Relaxed surfaces of Ni8Cu3Ga4Sn2Ge2 (Pm)

Miller indices refer to the conventional cell with roughly a = 7.7 Å, b = 5.0 Å, c = 7.8 Å, beta = 119.2°. A slab's termination, or an adsorbate's site, needn't be the most stable one. Unless it was free, the lattice is the bulk crystal's, which may come from another functional.

A (001) slab (12 Cu, 16 Ga, 8 Ge, 32 Ni and 8 Sn atoms), relaxed in r2SCAN with the first 40 atoms held:
76
Lattice="5.0208 7.6648 0 -5.0208 7.6648 0 0 0 27.7959" pbc="T T F"
Ge 0 2.072 6.541
Ge 0 9.737 6.541
Cu -3.784 7.799 7.261
Cu -1.237 7.799 7.261
Cu 1.237 7.799 7.261
Cu 3.784 7.799 7.261
Ni -1.237 3.793 7.406
Ni 1.237 3.793 7.406
Ni -1.237 11.457 7.406
Ni 1.237 11.457 7.406
Cu 0 5.819 8.079
Cu 0 13.484 8.079
Ga -2.51 5.65 8.193
Ga 2.51 5.65 8.193
Ge -2.51 9.793 8.34
Ge 2.51 9.793 8.34
Ga 0 3.772 9.432
Ni -2.51 7.712 9.353
Ni 2.51 7.712 9.353
Ga 0 11.437 9.432
Ga 0 0.139 9.575
Ga 0 7.804 9.575
Ni -1.252 1.946 10.513
Ni 1.252 1.946 10.513
Ni -3.8 5.816 10.501
Ni -1.221 5.816 10.501
Ni 1.221 5.816 10.501
Ni 3.8 5.816 10.501
Ni -1.252 9.611 10.513
Ni 1.252 9.611 10.513
Sn -2.51 3.892 11.637
Sn 2.51 3.892 11.637
Ni 0 3.871 11.776
Sn -2.51 7.705 11.835
Sn 2.51 7.705 11.835
Ni 0 11.535 11.776
Ga 0 1.617 12.615
Ga 0 9.282 12.615
Ge 0 6.008 12.681
Ge 0 13.673 12.681
Cu -1.242 3.944 14.006
Cu 1.242 3.944 14.006
Ni -3.789 7.577 14.002
Ni -1.232 7.577 14.002
Ni 1.232 7.577 14.002
Ni 3.789 7.577 14.002
Cu -1.241 11.609 14.006
Cu 1.241 11.609 14.006
Cu 0 1.975 15.002
Cu 0 9.639 15.002
Ge -2.51 5.948 15.145
Ge 2.51 5.948 15.145
Ga -2.511 9.298 15.177
Ga 2.511 9.298 15.177
Ga 0 7.484 16.102
Ni -2.51 11.478 16.138
Ni 2.51 11.478 16.138
Ga 0 15.15 16.103
Ga 0 3.874 16.486
Ga 0 11.538 16.486
Ni -3.729 5.763 17.231
Ni -1.292 5.764 17.231
Ni 1.292 5.764 17.231
Ni 3.729 5.763 17.231
Ni -1.224 1.871 17.278
Ni 1.224 1.871 17.278
Ni -1.224 9.536 17.277
Ni 1.224 9.536 17.277
Ni 0 7.58 18.419
Ni 0 15.245 18.421
Sn -2.51 7.737 18.581
Sn 2.51 7.737 18.581
Sn -2.509 11.421 18.736
Sn 2.509 11.421 18.736
Ga 0 5.22 19.197
Ga 0 12.886 19.199

A (100) slab (6 Cu, 8 Ga, 4 Ge, 16 Ni and 4 Sn atoms), relaxed in r2SCAN with the first 19 atoms held:
38
Lattice="5.0208 0 0 0 7.7781 0 0 0 26.8134" pbc="T T F"
Ga 0 1.981 6.094
Ge 0 5.831 6.575
Ni 1.197 0.053 7.077
Ni 3.824 0.053 7.077
Ni 1.202 3.877 7.201
Ni 3.819 3.877 7.201
Ga 2.51 1.905 7.793
Sn 2.51 5.949 8.141
Cu 0 1.881 8.453
Ga 0 7.393 9.2
Ni 2.51 3.745 9.42
Ga 0 4.049 9.403
Ni 1.252 5.735 10.505
Ni 3.769 5.735 10.505
Cu 1.241 1.967 10.555
Cu 3.78 1.967 10.555
Ni 0 7.776 11.569
Ge 2.51 4.035 11.732
Sn 2.51 7.665 11.655
Ga 0 5.581 12.591
Ge 0 1.846 12.97
Ni 1.234 3.764 13.7
Ni 3.786 3.764 13.7
Ni 1.206 7.636 13.884
Ni 3.815 7.636 13.884
Ga 2.51 5.618 14.613
Sn 2.51 1.937 14.926
Cu 0 5.646 15.042
Ga 0 3.347 15.82
Ni 2.51 7.487 16.045
Ga 0 0.022 16.166
Ni 1.261 1.727 17.249
Ni 3.76 1.727 17.249
Cu 1.241 5.745 17.295
Cu 3.78 5.745 17.295
Ni 0 3.717 18.063
Sn 2.51 3.673 18.438
Ge 2.51 7.761 18.356

A (100) slab (6 Cu, 8 Ga, 4 Ge, 16 Ni and 4 Sn atoms), relaxed in r2SCAN with the first 19 atoms held:
38
Lattice="5.0208 0 0 0 7.7781 0 0 0 26.8134" pbc="T T F"
Sn 2.51 3.668 5.88
Ge 2.51 7.768 5.95
Ni 0 3.715 6.253
Cu 1.242 5.742 7.018
Cu 3.779 5.742 7.018
Ni 1.263 1.726 7.077
Ni 3.758 1.726 7.077
Ga 0 0.016 8.15
Ni 2.51 7.495 8.257
Ga 0 3.34 8.496
Cu 0 5.639 9.273
Sn 2.51 1.919 9.426
Ga 2.51 5.598 9.644
Ni 1.221 7.611 10.425
Ni 3.8 7.611 10.425
Ni 1.233 3.765 10.607
Ni 3.788 3.765 10.607
Ge 0 1.83 11.32
Ga 0 5.579 11.732
Ge 2.51 4.046 12.592
Sn 2.51 7.656 12.65
Ni 0 7.776 12.764
Cu 1.25 2.039 13.608
Cu 3.77 2.039 13.608
Ni 1.264 5.731 13.814
Ni 3.756 5.731 13.814
Ni 2.51 3.689 14.942
Ga 0 4.056 14.913
Ga 0 7.346 15.124
Cu 0 1.854 15.753
Sn 2.51 5.93 16.173
Ga 2.51 1.889 16.591
Ni 1.196 3.865 17.111
Ni 3.825 3.865 17.111
Ni 1.194 0.031 17.228
Ni 3.826 0.031 17.228
Ge 0 5.814 17.751
Ga 0 1.962 18.147

A (100) slab with H added as an adsorbate (12 Cu, 16 Ga, 8 Ge, 1 H, 32 Ni and 8 Sn atoms), relaxed in r2SCAN with the first 38 atoms held:
77
Lattice="5.0208 7.7781 0 -5.0208 7.7781 0 0 0 26.8134" pbc="T T F"
Ga 0 1.981 6.094
Ga 0 9.759 6.094
Ge 0 5.831 6.575
Ge 0 13.609 6.575
Ni -3.824 7.831 7.077
Ni -1.197 7.831 7.077
Ni 1.197 7.831 7.077
Ni 3.824 7.831 7.077
Ni -1.202 3.877 7.201
Ni 1.202 3.877 7.201
Ni -1.202 11.655 7.201
Ni 1.202 11.655 7.201
Ga -2.51 9.683 7.793
Ga 2.51 9.683 7.793
Sn -2.51 5.949 8.141
Sn 2.51 5.949 8.141
Cu 0 1.881 8.453
Cu 0 9.659 8.453
Ga 0 7.393 9.2
Ga 0 15.171 9.2
Ga 0 4.049 9.403
Ni -2.51 11.524 9.42
Ni 2.51 11.524 9.42
Ga 0 11.827 9.403
Ni -1.252 5.735 10.505
Ni 1.252 5.735 10.505
Ni -1.252 13.513 10.505
Ni 1.252 13.513 10.505
Cu -1.241 1.967 10.555
Cu 1.241 1.967 10.555
Cu -1.241 9.745 10.555
Cu 1.241 9.745 10.555
Ni 0 7.776 11.569
Ni 0 15.554 11.569
Ge -2.51 4.035 11.732
Ge 2.51 4.035 11.732
Sn -2.51 7.665 11.655
Sn 2.51 7.665 11.655
Ga 0 5.579 12.589
Ga 0 13.362 12.584
Ge 0 1.84 12.984
Ge 0 9.623 12.98
Ni -1.238 3.758 13.699
Ni 1.238 3.758 13.699
Ni -1.234 11.547 13.697
Ni 1.234 11.547 13.697
Ni -3.81 7.644 13.891
Ni -1.206 7.632 13.881
Ni 1.206 7.632 13.881
Ni 3.81 7.644 13.891
Ga -2.51 5.622 14.619
Ga 2.51 5.622 14.619
Sn -2.49 9.717 14.936
Sn 2.49 9.717 14.936
Cu 0 5.631 15.03
Cu 0 13.431 15.017
Ga 0 3.332 15.799
Ga 0 11.143 15.825
Ni -2.501 7.496 16.059
Ni 2.501 7.496 16.059
Ga 0 7.789 16.139
Ga 0 0.01 16.168
Ni -3.768 9.511 17.247
Ni 3.768 9.511 17.247
Cu -1.24 5.762 17.281
Cu 1.24 5.762 17.281
Ni -1.271 9.45 17.321
Ni 1.271 9.45 17.321
Cu -1.229 13.485 17.272
Cu 1.229 13.485 17.272
Ni 0 3.734 18.038
Ni 0 11.448 18.096
Ge -2.639 7.72 18.369
Ge 2.639 7.72 18.369
H 0 9.783 18.389
Sn -2.536 11.474 18.408
Sn 2.536 11.474 18.408

A (100) slab with H added as an adsorbate (12 Cu, 16 Ga, 8 Ge, 1 H, 32 Ni and 8 Sn atoms), relaxed in r2SCAN with the first 38 atoms held:
77
Lattice="5.0208 7.7781 0 -5.0208 7.7781 0 0 0 26.8134" pbc="T T F"
Ga 0 1.981 6.094
Ga 0 9.759 6.094
Ge 0 5.831 6.575
Ge 0 13.609 6.575
Ni -3.824 7.831 7.077
Ni -1.197 7.831 7.077
Ni 1.197 7.831 7.077
Ni 3.824 7.831 7.077
Ni -1.202 3.877 7.201
Ni 1.202 3.877 7.201
Ni -1.202 11.655 7.201
Ni 1.202 11.655 7.201
Ga -2.51 9.683 7.793
Ga 2.51 9.683 7.793
Sn -2.51 5.949 8.141
Sn 2.51 5.949 8.141
Cu 0 1.881 8.453
Cu 0 9.659 8.453
Ga 0 7.393 9.2
Ga 0 15.171 9.2
Ga 0 4.049 9.403
Ni -2.51 11.524 9.42
Ni 2.51 11.524 9.42
Ga 0 11.827 9.403
Ni -1.252 5.735 10.505
Ni 1.252 5.735 10.505
Ni -1.252 13.513 10.505
Ni 1.252 13.513 10.505
Cu -1.241 1.967 10.555
Cu 1.241 1.967 10.555
Cu -1.241 9.745 10.555
Cu 1.241 9.745 10.555
Ni 0 7.776 11.569
Ni 0 15.554 11.569
Ge -2.51 4.035 11.732
Ge 2.51 4.035 11.732
Sn -2.51 7.665 11.655
Sn 2.51 7.665 11.655
Ga 0 5.584 12.592
Ga 0 13.362 12.593
Ge 0 1.837 12.983
Ge 0 9.623 12.982
Ni -1.235 3.763 13.694
Ni 1.235 3.763 13.694
Ni -1.235 11.546 13.701
Ni 1.235 11.546 13.701
Ni -3.814 7.631 13.892
Ni -1.209 7.635 13.879
Ni 1.209 7.635 13.879
Ni 3.814 7.631 13.892
Ga -2.503 5.62 14.621
Ga 2.503 5.62 14.621
Sn -2.51 9.71 14.92
Sn 2.51 9.71 14.92
Cu 0 5.635 15.043
Cu 0 13.419 15.044
Ga 0 3.335 15.8
Ga 0 11.112 15.811
Ni -2.507 7.489 16.061
Ni 2.507 7.489 16.061
Ga 0 7.804 16.12
Ga 0 0.011 16.181
Ni -3.779 9.539 17.243
Ni -1.256 9.48 17.241
Ni 1.256 9.48 17.241
Ni 3.779 9.539 17.243
Cu -1.237 13.511 17.295
Cu 1.237 13.511 17.295
Cu -1.264 5.823 17.362
Cu 1.264 5.823 17.362
Ni 0 3.802 18.07
Ni 0 11.477 18.053
Ge -2.603 7.801 18.371
Ge 2.603 7.801 18.371
Sn -2.484 11.422 18.403
Sn 2.484 11.422 18.403
H 0 5.352 18.48

A (100) slab with H added as an adsorbate (12 Cu, 16 Ga, 8 Ge, 1 H, 32 Ni and 8 Sn atoms), relaxed in r2SCAN with the first 38 atoms held:
77
Lattice="5.0208 7.7781 0 -5.0208 7.7781 0 0 0 26.8134" pbc="T T F"
Sn -2.51 11.446 5.88
Sn 2.51 11.446 5.88
Ge -2.51 7.768 5.95
Ge 2.51 7.768 5.95
Ni 0 3.715 6.253
Ni 0 11.493 6.253
Cu -1.242 5.742 7.018
Cu 1.242 5.742 7.018
Cu -1.242 13.52 7.018
Cu 1.242 13.52 7.018
Ni -3.758 9.504 7.077
Ni -1.263 9.504 7.077
Ni 1.263 9.504 7.077
Ni 3.758 9.504 7.077
Ga 0 0.016 8.15
Ga 0 7.794 8.15
Ni -2.51 7.495 8.257
Ni 2.51 7.495 8.257
Ga 0 3.34 8.496
Ga 0 11.118 8.496
Cu 0 5.639 9.273
Cu 0 13.417 9.273
Sn -2.51 9.697 9.426
Sn 2.51 9.697 9.426
Ga -2.51 5.598 9.644
Ga 2.51 5.598 9.644
Ni -3.8 7.611 10.425
Ni -1.221 7.611 10.425
Ni 1.221 7.611 10.425
Ni 3.8 7.611 10.425
Ni -1.233 3.765 10.607
Ni 1.233 3.765 10.607
Ni -1.233 11.543 10.607
Ni 1.233 11.543 10.607
Ge 0 1.83 11.32
Ge 0 9.608 11.32
Ga 0 5.579 11.732
Ga 0 13.357 11.732
Ge 2.511 4.035 12.594
Ge -2.51 4.062 12.588
Sn 2.511 7.655 12.646
Sn -2.511 7.655 12.653
Ni 0.003 7.777 12.768
Ni 5.018 7.777 12.768
Cu -1.252 2.048 13.595
Cu 1.249 2.022 13.636
Cu -1.249 9.798 13.641
Cu 1.252 9.828 13.591
Ni -1.262 5.736 13.822
Ni 1.266 5.73 13.807
Ni -1.266 13.508 13.806
Ni 1.262 13.514 13.822
Ga 0.005 4.052 14.914
Ni -2.511 11.465 14.934
Ni 2.51 11.481 14.927
Ga -0.006 11.83 14.914
Ga 0.022 7.348 15.134
Ga -0.022 15.126 15.134
Cu -0.042 1.85 15.764
Cu 0.051 9.628 15.764
Sn 2.511 5.935 16.148
Sn -2.509 5.925 16.183
Ga 2.513 9.684 16.537
Ga -2.509 9.666 16.568
Ni -1.193 3.861 17.106
Ni 1.204 3.875 17.101
Ni 1.194 11.639 17.106
Ni -1.203 11.653 17.101
Ni -3.846 7.811 17.207
Ni -1.172 7.811 17.207
Ni 1.236 7.83 17.351
Ni 3.787 7.83 17.351
Ge 0.002 5.813 17.744
Ge 0.001 13.59 17.744
Ga 0.045 1.98 18.154
Ga -0.046 9.758 18.154
H 2.511 7.838 18.336

A (100) slab with H added as an adsorbate (12 Cu, 16 Ga, 8 Ge, 1 H, 32 Ni and 8 Sn atoms), relaxed in r2SCAN with the first 38 atoms held:
77
Lattice="5.0208 7.7781 0 -5.0208 7.7781 0 0 0 26.8134" pbc="T T F"
Sn -2.51 11.446 5.88
Sn 2.51 11.446 5.88
Ge -2.51 7.768 5.95
Ge 2.51 7.768 5.95
Ni 0 3.715 6.253
Ni 0 11.493 6.253
Cu -1.242 5.742 7.018
Cu 1.242 5.742 7.018
Cu -1.242 13.52 7.018
Cu 1.242 13.52 7.018
Ni -3.758 9.504 7.077
Ni -1.263 9.504 7.077
Ni 1.263 9.504 7.077
Ni 3.758 9.504 7.077
Ga 0 0.016 8.15
Ga 0 7.794 8.15
Ni -2.51 7.495 8.257
Ni 2.51 7.495 8.257
Ga 0 3.34 8.496
Ga 0 11.118 8.496
Cu 0 5.639 9.273
Cu 0 13.417 9.273
Sn -2.51 9.697 9.426
Sn 2.51 9.697 9.426
Ga -2.51 5.598 9.644
Ga 2.51 5.598 9.644
Ni -3.8 7.611 10.425
Ni -1.221 7.611 10.425
Ni 1.221 7.611 10.425
Ni 3.8 7.611 10.425
Ni -1.233 3.765 10.607
Ni 1.233 3.765 10.607
Ni -1.233 11.543 10.607
Ni 1.233 11.543 10.607
Ge 0 1.83 11.32
Ge 0 9.608 11.32
Ga 0 5.579 11.732
Ga 0 13.357 11.732
Ge -2.498 4.02 12.6
Ge 2.494 4.022 12.602
Sn -2.511 7.66 12.646
Sn 2.508 7.66 12.646
Ni -0.002 15.551 12.725
Ni -0.001 7.774 12.761
Cu -1.256 9.819 13.598
Cu 1.251 9.807 13.627
Cu -1.246 1.945 13.786
Cu 1.239 1.951 13.773
Ni -1.263 5.727 13.812
Ni 1.263 5.725 13.812
Ni -1.263 13.527 13.812
Ni 1.262 13.528 13.811
Ga 0.001 4.023 14.883
Ni -2.49 11.481 14.935
Ni 2.488 11.491 14.926
Ga 0 11.859 14.917
Ga 0 7.366 15.118
Ga 0.002 15.235 15.078
Cu -0.031 9.654 15.754
Cu 0.009 1.914 15.99
Sn -2.515 5.947 16.167
Sn 2.513 5.947 16.166
Ga 2.509 9.706 16.601
Ga -2.517 9.71 16.658
Ni -1.194 3.912 17.075
Ni 1.189 3.917 17.082
Ni -1.191 11.673 17.115
Ni 1.19 11.669 17.108
Ni -3.823 7.817 17.19
Ni -1.198 7.834 17.222
Ni 1.196 7.84 17.212
Ni 3.816 7.824 17.179
Ge -0.002 5.84 17.744
Ge -0.004 13.637 17.755
Ga 0.008 9.762 18.144
Ga -0.008 2.007 18.345
H -0.017 2.007 19.891

A (100) slab with CH3 added as an adsorbate (1 C, 12 Cu, 16 Ga, 8 Ge, 3 H, 32 Ni and 8 Sn atoms), relaxed in r2SCAN with the first 38 atoms held:
80
Lattice="5.0208 7.7781 0 -5.0208 7.7781 0 0 0 26.8134" pbc="T T F"
Sn -2.51 11.446 5.88
Sn 2.51 11.446 5.88
Ge -2.51 7.768 5.95
Ge 2.51 7.768 5.95
Ni 0 3.715 6.253
Ni 0 11.493 6.253
Cu -1.242 5.742 7.018
Cu 1.242 5.742 7.018
Cu -1.242 13.52 7.018
Cu 1.242 13.52 7.018
Ni -3.758 9.504 7.077
Ni -1.263 9.504 7.077
Ni 1.263 9.504 7.077
Ni 3.758 9.504 7.077
Ga 0 0.016 8.15
Ga 0 7.794 8.15
Ni -2.51 7.495 8.257
Ni 2.51 7.495 8.257
Ga 0 3.34 8.496
Ga 0 11.118 8.496
Cu 0 5.639 9.273
Cu 0 13.417 9.273
Sn -2.51 9.697 9.426
Sn 2.51 9.697 9.426
Ga -2.51 5.598 9.644
Ga 2.51 5.598 9.644
Ni -3.8 7.611 10.425
Ni -1.221 7.611 10.425
Ni 1.221 7.611 10.425
Ni 3.8 7.611 10.425
Ni -1.233 3.765 10.607
Ni 1.233 3.765 10.607
Ni -1.233 11.543 10.607
Ni 1.233 11.543 10.607
Ge 0 1.83 11.32
Ge 0 9.608 11.32
Ga 0 5.579 11.732
Ga 0 13.357 11.732
Ge -2.497 4.018 12.599
Ge 2.495 4.018 12.6
Sn -2.51 7.652 12.646
Sn 2.51 7.652 12.646
Ni 0 15.55 12.726
Ni 0 7.771 12.762
Cu -1.254 9.809 13.603
Cu 1.254 9.806 13.612
Cu -1.243 1.936 13.789
Cu 1.243 1.937 13.787
Ni -1.262 5.719 13.813
Ni 1.263 5.719 13.813
Ni -1.262 13.521 13.813
Ni 1.263 13.522 13.813
Ga 0 4.009 14.878
Ni -2.487 11.474 14.929
Ni 2.489 11.478 14.927
Ga 0.001 11.851 14.916
Ga 0 7.354 15.118
Ga 0 15.229 15.078
Cu -0.009 9.644 15.748
Cu 0.002 1.905 16.002
Sn -2.514 5.933 16.167
Sn 2.514 5.932 16.167
Ga -2.511 9.691 16.617
Ga 2.509 9.69 16.603
Ni -1.193 3.898 17.074
Ni 1.192 3.899 17.077
Ni -1.19 11.657 17.11
Ni 1.191 11.656 17.108
Ni -3.82 7.807 17.182
Ni -1.196 7.821 17.218
Ni 1.197 7.822 17.215
Ni 3.818 7.809 17.179
Ge 0 5.823 17.743
Ge 0 13.624 17.755
Ga 0.003 9.747 18.14
Ga -0.004 1.988 18.364
C -0.009 2.031 20.321
H -0.1 1.023 20.722
H 0.921 2.478 20.671
H -0.846 2.638 20.666

A (100) slab with CH3 added as an adsorbate (1 C, 12 Cu, 16 Ga, 8 Ge, 3 H, 32 Ni and 8 Sn atoms), relaxed in r2SCAN with the first 38 atoms held:
80
Lattice="5.0208 7.7781 0 -5.0208 7.7781 0 0 0 26.8134" pbc="T T F"
Ga 0 1.981 6.094
Ga 0 9.759 6.094
Ge 0 5.831 6.575
Ge 0 13.609 6.575
Ni -3.824 7.831 7.077
Ni -1.197 7.831 7.077
Ni 1.197 7.831 7.077
Ni 3.824 7.831 7.077
Ni -1.202 3.877 7.201
Ni 1.202 3.877 7.201
Ni -1.202 11.655 7.201
Ni 1.202 11.655 7.201
Ga -2.51 9.683 7.793
Ga 2.51 9.683 7.793
Sn -2.51 5.949 8.141
Sn 2.51 5.949 8.141
Cu 0 1.881 8.453
Cu 0 9.659 8.453
Ga 0 7.393 9.2
Ga 0 15.171 9.2
Ga 0 4.049 9.403
Ni -2.51 11.524 9.42
Ni 2.51 11.524 9.42
Ga 0 11.827 9.403
Ni -1.252 5.735 10.505
Ni 1.252 5.735 10.505
Ni -1.252 13.513 10.505
Ni 1.252 13.513 10.505
Cu -1.241 1.967 10.555
Cu 1.241 1.967 10.555
Cu -1.241 9.745 10.555
Cu 1.241 9.745 10.555
Ni 0 7.776 11.569
Ni 0 15.554 11.569
Ge -2.51 4.035 11.732
Ge 2.51 4.035 11.732
Sn -2.51 7.665 11.655
Sn 2.51 7.665 11.655
Ga 0.005 5.584 12.586
Ga -0.005 13.362 12.586
Ge -0.003 1.84 12.979
Ge 0.004 9.618 12.979
Ni -1.233 3.764 13.689
Ni 1.232 3.762 13.696
Ni -1.232 11.54 13.697
Ni 1.233 11.542 13.689
Ni -3.813 7.641 13.878
Ni -1.207 7.641 13.878
Ni 1.211 7.641 13.911
Ni 3.81 7.641 13.911
Ga -2.51 5.621 14.584
Ga 2.511 5.616 14.593
Sn -2.51 9.713 14.926
Sn 2.511 9.719 14.927
Cu -0.012 5.645 15.025
Cu 0.012 13.423 15.025
Ga 0.001 3.352 15.814
Ga 0 11.129 15.815
Ni -2.51 7.476 16.04
Ni 2.511 7.456 16.077
Ga -5.004 7.787 16.17
Ga -0.016 7.787 16.17
Cu 1.239 5.696 17.247
Ni 1.247 9.508 17.25
Ni 3.775 9.509 17.249
Cu -1.238 13.473 17.246
Cu -1.241 5.73 17.29
Ni -3.761 9.494 17.254
Ni -1.259 9.494 17.255
Cu 1.241 13.507 17.289
Ni 0.002 3.703 18.065
Ni -0.002 11.48 18.066
Ge 2.512 7.821 18.296
Ge -2.512 7.747 18.35
Sn -2.51 11.442 18.426
Sn 2.511 11.438 18.428
C 2.514 7.391 20.202
H 1.604 6.841 20.437
H 3.384 6.776 20.422
H 2.552 8.319 20.77

A (100) slab with CH3 added as an adsorbate (1 C, 12 Cu, 16 Ga, 8 Ge, 3 H, 32 Ni and 8 Sn atoms), relaxed in r2SCAN with the first 38 atoms held:
80
Lattice="5.0208 7.7781 0 -5.0208 7.7781 0 0 0 26.8134" pbc="T T F"
Sn -2.51 11.446 5.88
Sn 2.51 11.446 5.88
Ge -2.51 7.768 5.95
Ge 2.51 7.768 5.95
Ni 0 3.715 6.253
Ni 0 11.493 6.253
Cu -1.242 5.742 7.018
Cu 1.242 5.742 7.018
Cu -1.242 13.52 7.018
Cu 1.242 13.52 7.018
Ni -3.758 9.504 7.077
Ni -1.263 9.504 7.077
Ni 1.263 9.504 7.077
Ni 3.758 9.504 7.077
Ga 0 0.016 8.15
Ga 0 7.794 8.15
Ni -2.51 7.495 8.257
Ni 2.51 7.495 8.257
Ga 0 3.34 8.496
Ga 0 11.118 8.496
Cu 0 5.639 9.273
Cu 0 13.417 9.273
Sn -2.51 9.697 9.426
Sn 2.51 9.697 9.426
Ga -2.51 5.598 9.644
Ga 2.51 5.598 9.644
Ni -3.8 7.611 10.425
Ni -1.221 7.611 10.425
Ni 1.221 7.611 10.425
Ni 3.8 7.611 10.425
Ni -1.233 3.765 10.607
Ni 1.233 3.765 10.607
Ni -1.233 11.543 10.607
Ni 1.233 11.543 10.607
Ge 0 1.83 11.32
Ge 0 9.608 11.32
Ga 0 5.579 11.732
Ga 0 13.357 11.732
Ge -2.501 4.048 12.593
Ge 2.501 4.048 12.593
Sn -2.508 7.644 12.652
Sn 2.508 7.643 12.652
Ni 0 7.774 12.739
Ni 0 15.548 12.766
Cu -1.253 2.03 13.605
Cu 1.254 2.032 13.604
Cu -1.248 9.806 13.615
Cu 1.25 9.804 13.621
Ni -1.262 5.733 13.839
Ni 1.263 5.733 13.841
Ni -1.267 13.501 13.819
Ni 1.267 13.503 13.82
Ga 0 4.033 14.893
Ni -2.505 11.471 14.933
Ni 2.509 11.472 14.931
Ga 0.001 11.83 14.904
Ga -0.001 7.372 15.103
Ga -0.002 15.104 15.125
Cu -0.007 1.833 15.75
Cu -0.01 9.646 15.775
Sn -2.462 5.901 16.224
Sn 2.458 5.901 16.225
Ga 2.504 9.654 16.549
Ga -2.515 9.653 16.553
Ni -1.184 3.83 17.079
Ni 1.178 3.831 17.08
Ni -1.198 11.63 17.099
Ni 1.192 11.632 17.098
Ni -3.824 7.792 17.211
Ni -1.188 7.808 17.187
Ni 1.181 7.81 17.187
Ni 3.816 7.796 17.21
Ge -0.005 13.582 17.727
Ge -0.002 5.783 18.007
Ga -0.003 1.946 18.14
Ga -0.002 9.717 18.169
C -0.002 5.73 19.987
H -0.863 5.147 20.317
H 0.909 5.232 20.32
H -0.05 6.733 20.403
